Relaxed structures from a DFT study of AlF2 adsorbed on Mo(111)

They can include metastable forms and reference structures, such as a clean host or a free molecule. Learned potentials proposed many of the starting structures, and made any amorphous part.

A slab (AlF2Mo84), relaxed in rev-vdW-DF2 with the first 42 atoms held:
87
Lattice="11.7814 0 0 -5.8907 10.203 0 0 0 27.5" pbc="T T F"
Mo 9.257 0.486 6
Mo 1.683 1.943 6
Mo 5.891 3.401 6
Mo -1.683 4.859 6
Mo 2.525 6.316 6
Mo 6.732 7.774 6
Mo -0.841 9.231 6
Mo 6.732 0.972 6.909
Mo -0.841 2.429 6.909
Mo 3.366 3.887 6.909
Mo 7.574 5.344 6.909
Mo 0 6.802 6.909
Mo 4.208 8.26 6.909
Mo -3.366 9.717 6.909
Mo 0 0 7.818
Mo 4.208 1.458 7.818
Mo 8.415 2.915 7.818
Mo 0.842 4.373 7.818
Mo 5.049 5.83 7.818
Mo -2.525 7.288 7.818
Mo 1.683 8.745 7.818
Mo 9.257 0.486 8.727
Mo 1.683 1.943 8.727
Mo 5.891 3.401 8.727
Mo -1.683 4.859 8.727
Mo 2.525 6.316 8.727
Mo 6.732 7.774 8.727
Mo -0.841 9.231 8.727
Mo 6.732 0.972 9.636
Mo -0.841 2.429 9.636
Mo 3.366 3.887 9.636
Mo 7.574 5.344 9.636
Mo 0 6.802 9.636
Mo 4.208 8.26 9.636
Mo -3.366 9.717 9.636
Mo 0 0 10.545
Mo 4.208 1.458 10.545
Mo 8.415 2.915 10.545
Mo 0.842 4.373 10.545
Mo 5.049 5.83 10.545
Mo -2.525 7.288 10.545
Mo 1.683 8.745 10.545
Mo 9.256 0.489 11.466
Mo 1.683 1.945 11.465
Mo 5.889 3.398 11.467
Mo -1.682 4.858 11.466
Mo 2.522 6.321 11.468
Mo 6.732 7.773 11.459
Mo -0.839 9.233 11.467
Mo 6.728 0.963 12.404
Mo -0.846 2.426 12.403
Mo 3.364 3.881 12.393
Mo 7.574 5.335 12.396
Mo 0.002 6.801 12.396
Mo 4.2 8.257 12.396
Mo -3.363 9.717 12.397
Mo 11.775 0.002 13.278
Mo 4.191 1.446 13.294
Mo 8.403 2.921 13.284
Mo 0.843 4.378 13.289
Mo 5.039 5.822 13.269
Mo -2.519 7.286 13.271
Mo 1.69 8.743 13.296
Mo 6.735 7.749 14.216
Mo 9.253 0.502 14.297
Mo 1.657 1.944 14.29
Mo 5.861 3.397 14.283
Mo -1.682 4.877 14.285
Mo 2.555 6.313 14.297
Mo -0.855 9.206 14.293
Mo 6.717 0.967 15.017
Mo -0.862 2.464 15.021
Mo 3.359 3.88 15.021
Mo 7.564 5.344 15.012
Mo 0.001 6.805 15.023
Mo 4.22 8.259 15.042
Mo -3.383 9.7 15.041
Mo 11.766 0.008 15.748
Mo 4.185 1.451 15.747
Mo 8.387 2.928 15.733
Mo 0.84 4.382 15.74
Mo 1.684 8.755 15.748
Mo 5.016 5.767 15.822
Mo -2.479 7.254 15.824
Al 6.686 7.861 16.903
F 5.686 6.631 17.746
F -3.546 7.518 17.743

A slab (AlF2Mo84), relaxed in rev-vdW-DF2 with the first 42 atoms held:
87
Lattice="11.7814 0 0 -5.8907 10.203 0 0 0 27.5" pbc="T T F"
Mo 9.257 0.486 6
Mo 1.683 1.943 6
Mo 5.891 3.401 6
Mo -1.683 4.859 6
Mo 2.525 6.316 6
Mo 6.732 7.774 6
Mo -0.841 9.231 6
Mo 6.732 0.972 6.909
Mo -0.841 2.429 6.909
Mo 3.366 3.887 6.909
Mo 7.574 5.344 6.909
Mo 0 6.802 6.909
Mo 4.208 8.26 6.909
Mo -3.366 9.717 6.909
Mo 0 0 7.818
Mo 4.208 1.458 7.818
Mo 8.415 2.915 7.818
Mo 0.842 4.373 7.818
Mo 5.049 5.83 7.818
Mo -2.525 7.288 7.818
Mo 1.683 8.745 7.818
Mo 9.257 0.486 8.727
Mo 1.683 1.943 8.727
Mo 5.891 3.401 8.727
Mo -1.683 4.859 8.727
Mo 2.525 6.316 8.727
Mo 6.732 7.774 8.727
Mo -0.841 9.231 8.727
Mo 6.732 0.972 9.636
Mo -0.841 2.429 9.636
Mo 3.366 3.887 9.636
Mo 7.574 5.344 9.636
Mo 0 6.802 9.636
Mo 4.208 8.26 9.636
Mo -3.366 9.717 9.636
Mo 0 0 10.545
Mo 4.208 1.458 10.545
Mo 8.415 2.915 10.545
Mo 0.842 4.373 10.545
Mo 5.049 5.83 10.545
Mo -2.525 7.288 10.545
Mo 1.683 8.745 10.545
Mo 9.26 0.49 11.468
Mo 1.683 1.944 11.465
Mo 5.89 3.401 11.466
Mo -1.682 4.859 11.469
Mo 2.525 6.312 11.468
Mo 6.733 7.773 11.462
Mo -0.843 9.233 11.463
Mo 4.205 8.255 12.34
Mo 6.731 0.96 12.4
Mo -0.843 2.422 12.405
Mo 3.364 3.885 12.405
Mo 7.57 5.337 12.402
Mo 0.003 6.805 12.401
Mo -3.371 9.717 12.401
Mo 4.205 1.46 13.291
Mo 8.404 2.911 13.294
Mo 0.833 4.375 13.296
Mo 5.042 5.834 13.293
Mo -2.524 7.284 13.288
Mo 1.688 8.742 13.275
Mo 5.883 10.2 13.293
Mo 9.232 0.474 14.279
Mo 1.667 1.939 14.29
Mo 5.873 3.413 14.29
Mo -1.696 4.851 14.29
Mo 2.504 6.327 14.283
Mo 6.746 7.769 14.263
Mo -0.835 9.229 14.277
Mo 6.723 0.95 15.027
Mo -0.856 2.413 15.027
Mo 3.355 3.899 15.027
Mo 7.566 5.341 15.026
Mo 0.002 6.82 15.03
Mo 4.206 8.255 15.03
Mo -3.368 9.714 15.02
Mo 4.194 1.46 15.739
Mo 8.396 2.91 15.742
Mo 0.829 4.361 15.743
Mo -2.529 7.287 15.739
Mo 5.034 5.861 15.761
Mo 1.599 8.755 15.843
Mo 5.862 10.177 15.759
Al 4.048 8.313 17.605
F 2.326 8.634 17.912
F 4.789 8.16 19.091
